Relaxed structures from a DFT study of the etch step (*Si)2SiF2 → the surface without it + SiF2(g) (SiF2 leaving; once the site has reacted with 1 F2) on Si(111), with one F on each top Si atom

They can include metastable forms and reference structures, such as a clean host or a free molecule. Learned potentials proposed many of the starting structures, and made any amorphous part.

A slab (F9H9Si53), relaxed in r2SCAN+rVV10 with the first 27 atoms held:
71
Lattice="11.531 0 0 -5.7655 9.9861 0 0 0 25" pbc="T T F"
H 1.922 1.11 6
H 5.765 1.11 6
H 9.609 1.11 6
H 0 4.438 6
H 3.844 4.438 6
H 7.687 4.438 6
H -1.922 7.767 6
H 1.922 7.767 6
H 5.766 7.767 6
Si 1.922 1.11 7.495
Si 5.765 1.11 7.495
Si 9.609 1.11 7.495
Si 0 4.438 7.495
Si 3.844 4.438 7.495
Si 7.687 4.438 7.495
Si -1.922 7.767 7.495
Si 1.922 7.767 7.495
Si 5.766 7.767 7.495
Si 0 0 8.28
Si 3.844 0 8.28
Si 7.687 0 8.28
Si -1.922 3.329 8.28
Si 1.922 3.329 8.28
Si 5.766 3.329 8.28
Si -3.844 6.657 8.28
Si 0 6.657 8.28
Si 3.844 6.657 8.28
Si 0 0 10.634
Si 3.83 0.012 10.633
Si -1.909 3.328 10.625
Si 1.94 3.339 10.636
Si 5.795 3.312 10.591
Si 3.844 6.637 10.636
Si 0.007 6.653 10.643
Si 7.67 6.663 10.633
Si 1.929 9.976 10.625
Si 0.017 2.226 11.414
Si 3.883 2.245 11.409
Si 7.712 2.205 11.409
Si 5.763 5.501 11.409
Si -1.938 5.553 11.394
Si -3.85 8.88 11.442
Si -0.013 8.888 11.393
Si 3.846 8.859 11.414
Si 1.928 5.544 11.485
Si 4.059 2.58 13.724
Si 5.561 5.181 13.724
Si -2.07 5.602 13.733
Si -0.122 8.978 13.732
Si 7.793 2.158 13.765
Si 0.036 2.269 13.77
Si 3.818 8.82 13.77
Si -3.931 8.927 13.802
Si 1.693 5.681 13.86
Si 9.716 1.048 14.534
Si 5.785 1.21 14.493
Si 2.067 1.326 14.492
Si 7.611 4.371 14.493
Si -0.194 4.477 14.535
Si 5.649 7.532 14.493
Si -2.009 7.817 14.518
Si 1.79 7.916 14.534
F 2.853 5.013 14.789
F 9.704 1.056 16.136
F 5.76 1.167 16.096
F 2.093 1.291 16.093
F -0.213 4.443 16.138
F 7.634 4.415 16.096
F 5.694 7.527 16.093
F -1.941 7.778 16.119
F 1.809 7.95 16.137
